Relaxed structures: Fm-3m K2SiF6(111) on Pnma LaInO3(110)

2 cells of K2SiF6(111) on 1 of LaInO3(110), with [10-1] along [001]; the film is strained by +4.8% and +2.4% in the plane and −2.3% along its normal. The learned potential PET-MAD placed the film on the substrate, for up to three pairs of terminations. DFT then relaxed up to 6 Å on each side of the interface, with the rest of the substrate held and the rest of the film rigid, and the same atoms of each slab alone.

The interface (48 F, 16 In, 16 K, 16 La, 48 O and 8 Si atoms), relaxed in r2SCAN+rVV10:
152
Lattice="5.7234 0 0 0 10.1474 0 0 0 50.4" pbc="T T F"
La 5.609 0.498 6.833
O 0.737 8.513 7.004
O 3.375 0.249 7.107
O 4.89 2.654 7.439
In 2.994 2.065 8.165
In 0.007 7.11 8.207
O 1.124 0.946 8.744
La 2.651 9.033 8.969
O 2.217 3.757 9.05
O 4.752 5.682 9.253
O 1.713 6.885 9.42
La 5.673 3.448 9.491
O 4.955 8.644 9.496
O 3.942 1.289 9.9
In 2.879 5.358 10.34
In 5.693 0.265 10.538
O 1.721 9.359 11.138
La 0.08 7.17 11.445
O 0.633 2.089 11.469
O 4.004 3.936 11.577
O 1.165 5.04 11.7
O 3.497 6.851 11.868
La 2.934 1.807 11.96
O 4.604 9.766 12.25
In 0 3.621 12.858
In 2.862 8.694 12.858
O 1.121 7.602 13.524
O 2.208 0.373 13.843
La 2.772 5.474 13.805
O 4.603 2.17 14.02
O 1.741 3.333 14.105
La 5.634 0.028 14.32
O 5.069 5.13 14.282
O 3.982 8.048 14.601
In 2.862 1.882 15.267
In 0 6.955 15.267
O 1.741 5.863 15.932
La 0.089 3.735 16.213
O 0.654 8.781 16.251
O 3.982 0.431 16.428
O 1.121 1.594 16.513
O 3.516 3.391 16.69
La 2.951 8.437 16.729
O 4.603 6.309 17.009
In 0 0.143 17.675
In 2.862 5.217 17.675
O 1.121 4.124 18.34
La 2.772 1.997 18.621
O 2.208 7.042 18.659
O 4.603 8.839 18.836
O 1.741 10.002 18.921
O 5.069 1.652 19.098
La 5.634 6.698 19.137
O 3.982 4.57 19.417
In 0 3.478 20.083
In 2.862 8.551 20.083
O 1.717 2.396 20.716
La 0.067 0.214 20.995
O 0.642 5.315 21.093
O 4.041 7.139 21.227
O 1.153 8.237 21.387
La 2.95 5.02 21.483
O 3.492 10.079 21.47
O 4.549 2.804 21.764
In 2.829 1.75 22.411
In 0.024 6.836 22.615
O 1.097 0.71 23.08
O 2.144 3.509 23.518
O 4.564 5.314 23.461
La 2.804 8.741 23.469
O 1.881 6.507 23.767
La 5.534 3.16 23.885
O 5.061 8.409 23.925
O 3.987 1.035 24.181
In 2.931 5.082 24.746
In 0.099 10.127 24.819
O 1.979 9.492 25.561
O 0.478 1.874 25.786
O 3.879 3.695 25.821
La 2.704 1.624 26.054
K 2.212 8.168 27.828
F 5.176 8.76 27.92
F 4.126 0.782 28.037
K 5.294 3.334 27.989
F 1.16 5.534 28.083
F 3.552 5.564 28.138
F 2.34 3.414 28.213
F 0.841 0.548 28.295
Si 5.207 10.01 29.042
Si 2.35 4.893 29.1
F 3.853 9.353 29.823
F 2.32 6.307 30.043
F 5.194 1.161 30.135
F 1.139 4.234 30.097
F 3.536 4.226 30.114
K 5.178 6.602 30.148
F 0.504 9.126 30.061
K 2.365 1.563 30.251
K 2.331 4.9 32.531
K 5.193 9.974 32.531
F 2.331 0.149 32.613
F 1.125 2.217 32.614
F 3.54 2.216 32.618
F 5.193 5.223 32.613
F 0.678 7.29 32.618
F 3.987 7.291 32.614
Si 2.331 1.528 33.595
Si 5.192 6.602 33.595
F 1.122 0.841 34.573
F 3.537 0.84 34.575
F 2.329 2.908 34.577
F 0.675 5.914 34.575
F 3.984 5.914 34.573
F 5.191 7.982 34.577
K 5.192 3.231 34.658
K 2.33 8.305 34.658
K 2.331 1.518 36.989
K 5.193 6.592 36.989
F 5.193 1.84 37.07
F 0.678 3.907 37.075
F 3.987 3.908 37.072
F 2.331 6.914 37.07
F 1.125 8.982 37.072
F 3.54 8.981 37.075
Si 5.192 3.22 38.052
Si 2.331 8.293 38.052
F 0.675 2.531 39.033
F 3.984 2.532 39.03
F 5.191 4.599 39.034
F 1.122 7.606 39.03
F 3.537 7.605 39.033
F 2.329 9.673 39.034
K 2.33 4.922 39.115
K 5.192 9.996 39.115
K 5.191 3.218 41.459
K 2.329 8.291 41.459
F 0.665 0.541 41.589
F 3.994 0.544 41.582
F 2.325 3.537 41.589
F 1.133 5.618 41.582
F 3.527 5.614 41.589
F 5.186 8.61 41.589
Si 2.326 4.925 42.583
Si 5.188 9.998 42.583
F 5.188 1.252 43.53
K 2.327 1.556 43.519
F 1.112 4.229 43.528
F 3.532 4.224 43.533
F 2.326 6.326 43.53
K 5.189 6.629 43.519
F 0.67 9.298 43.533
F 3.974 9.303 43.528

The strained slab of Fm-3m K2SiF6(111) alone (48 F, 16 K and 8 Si atoms), relaxed in r2SCAN+rVV10:
72
Lattice="5.7234 0 0 0 10.1474 0 0 0 28.8" pbc="T T F"
F 0.708 0.521 6.705
F 4.01 0.519 6.706
K 5.223 3.195 6.726
F 2.358 3.494 6.714
F 1.151 5.598 6.705
F 3.573 5.593 6.706
K 2.361 8.269 6.727
F 5.223 8.566 6.716
Si 2.36 4.901 7.653
Si 5.222 9.974 7.654
F 5.221 1.219 8.645
F 2.363 6.292 8.647
F 1.161 4.214 8.655
F 3.557 4.209 8.655
F 0.698 9.287 8.656
F 4.024 9.285 8.656
K 2.362 1.533 8.759
K 5.224 6.606 8.759
K 2.365 4.905 11.107
K 5.227 9.979 11.107
F 2.366 0.154 11.189
F 1.16 2.222 11.19
F 3.574 2.221 11.194
F 5.227 5.228 11.189
F 0.712 7.295 11.194
F 4.021 7.296 11.19
Si 2.365 1.533 12.171
Si 5.227 6.607 12.171
F 1.157 0.846 13.149
F 4.019 5.92 13.149
F 3.571 0.845 13.151
F 2.364 2.913 13.153
K 5.226 3.236 13.234
F 0.71 5.919 13.151
F 5.226 7.987 13.153
K 2.365 8.31 13.234
K 2.365 1.523 15.565
F 5.227 1.845 15.647
F 4.021 3.913 15.648
K 5.227 6.597 15.565
F 2.366 6.919 15.647
F 1.16 8.987 15.648
F 0.712 3.912 15.651
F 3.574 8.986 15.651
Si 5.227 3.225 16.628
Si 2.365 8.298 16.628
F 0.71 2.536 17.609
F 4.019 2.537 17.607
F 5.226 4.604 17.61
F 1.157 7.611 17.607
F 3.571 7.61 17.609
F 2.364 9.678 17.61
K 2.365 4.927 17.692
K 5.226 10.001 17.692
K 5.226 3.223 20.035
K 2.364 8.296 20.035
F 0.7 0.546 20.166
F 4.029 0.549 20.159
F 2.359 3.542 20.165
F 1.167 5.623 20.159
F 3.561 5.619 20.166
F 5.221 8.615 20.165
Si 2.361 4.929 21.159
Si 5.222 10.003 21.159
F 5.222 1.257 22.106
K 2.361 1.56 22.095
F 1.146 4.234 22.105
F 3.566 4.229 22.11
F 2.36 6.331 22.106
K 5.223 6.634 22.095
F 0.705 9.303 22.11
F 4.008 9.308 22.105

The interface (48 F, 16 In, 16 K, 16 La, 48 O and 8 Si atoms), relaxed in r2SCAN+rVV10:
152
Lattice="5.7234 0 0 0 10.1474 0 0 0 50.4" pbc="T T F"
O 0.668 5.764 6.818
La 2.809 5.466 7.241
O 3.663 7.589 7.314
O 4.089 3.306 7.425
In 5.558 7.076 8.096
In 2.741 2.126 8.303
O 1.356 0.714 8.62
O 1.981 3.936 9.117
La 2.848 8.905 9.078
La 5.44 3.558 9.433
O 4.513 5.686 9.382
O 1.663 6.863 9.396
O 5.189 8.66 9.499
O 4.035 1.358 9.807
In 0.092 0.33 10.434
In 2.763 5.366 10.559
O 1.777 9.391 11.199
O 0.679 2.157 11.402
La 0.077 7.258 11.447
O 3.948 3.884 11.647
O 1.099 5.121 11.842
O 3.492 6.892 11.918
La 2.974 1.727 11.985
O 4.627 9.796 12.21
In 0 3.621 12.903
In 2.862 8.694 12.903
O 1.121 7.602 13.569
La 2.772 5.474 13.849
O 2.208 0.373 13.888
O 4.603 2.17 14.065
O 1.741 3.333 14.149
O 5.069 5.13 14.326
La 5.634 0.028 14.365
O 3.982 8.048 14.646
In 2.862 1.882 15.311
In 0 6.955 15.311
O 1.741 5.863 15.977
La 0.089 3.735 16.257
O 0.654 8.781 16.296
O 3.982 0.431 16.473
O 1.121 1.594 16.558
O 3.516 3.391 16.735
La 2.951 8.437 16.773
O 4.603 6.309 17.054
In 0 0.143 17.719
In 2.862 5.217 17.719
O 1.121 4.124 18.385
La 2.772 1.997 18.665
O 2.208 7.042 18.704
O 4.603 8.839 18.881
O 1.741 10.002 18.966
O 5.069 1.652 19.143
La 5.634 6.698 19.181
O 3.982 4.57 19.462
In 0 3.478 20.127
In 2.862 8.551 20.127
O 1.758 2.396 20.845
La 0.113 0.274 21.07
O 0.593 5.264 21.145
O 3.928 7.056 21.217
O 1.072 8.265 21.326
La 2.911 4.912 21.559
O 3.551 10.014 21.638
O 4.606 2.801 21.817
In 5.605 6.846 22.461
In 2.969 1.695 22.623
O 1.243 0.635 23.238
O 2.339 3.532 23.559
O 1.591 6.465 23.612
La 2.644 8.528 23.641
O 4.475 5.362 23.654
La 5.711 3.362 23.865
O 4.95 8.368 23.867
O 4.32 1.42 24.423
In 5.685 10.142 24.778
In 2.661 5.167 24.93
O 1.281 8.914 25.65
O 0.785 4.625 25.759
La 5.635 6.817 25.805
O 3.374 6.858 25.854
K 2.74 8.666 27.877
F 4.196 1.079 28.075
F 1.762 1.152 28.096
F 3.041 3.211 28.108
K 0.201 3.447 28.085
F 5.476 8.171 28.129
F 4.703 5.909 28.235
F 1.3 6.36 28.208
Si 3.008 1.797 29.036
Si 0.013 6.853 29.207
F 2.972 0.407 30.02
F 4.223 2.455 30.044
F 1.833 2.514 30.059
F 4.44 7.366 30.132
F 1.079 7.786 30.107
K 0.091 0.168 30.177
K 2.956 5.077 30.193
F 0.26 5.518 30.206
K 2.948 1.81 32.547
K 0.086 6.884 32.547
F 0.087 1.488 32.629
F 1.743 4.494 32.63
F 4.157 4.495 32.633
F 2.949 6.561 32.629
F 1.295 9.568 32.633
F 4.604 9.567 32.63
Si 0.086 0.108 33.61
Si 2.948 5.182 33.61
F 1.293 0.797 34.591
F 4.601 0.796 34.589
F 2.947 3.802 34.592
F 1.74 5.87 34.589
F 4.154 5.87 34.591
F 0.085 8.876 34.592
K 0.086 3.479 34.673
K 2.947 8.553 34.673
K 0.086 0.119 37.004
K 2.948 5.192 37.004
F 1.295 2.803 37.091
F 4.604 2.802 37.087
F 0.087 4.87 37.086
F 1.743 7.876 37.087
F 4.157 7.877 37.091
F 2.949 9.944 37.086
Si 0.086 3.491 38.068
Si 2.948 8.565 38.068
F 0.085 2.111 39.05
F 1.293 4.179 39.048
F 4.601 4.178 39.046
F 2.947 7.185 39.05
F 1.74 9.252 39.046
F 4.154 9.253 39.048
K 2.947 1.788 39.131
K 0.086 6.862 39.131
K 0.085 3.493 41.474
K 2.947 8.567 41.474
F 1.75 1.092 41.598
F 4.144 1.096 41.605
F 2.942 3.174 41.604
F 1.283 6.17 41.605
F 4.612 6.166 41.598
F 0.08 8.248 41.604
Si 2.943 1.786 42.598
Si 0.082 6.86 42.598
K 0.083 0.081 43.534
F 2.943 0.385 43.546
F 1.729 2.481 43.544
F 4.149 2.486 43.549
K 2.944 5.155 43.534
F 0.082 5.458 43.546
F 1.288 7.56 43.549
F 4.591 7.555 43.544
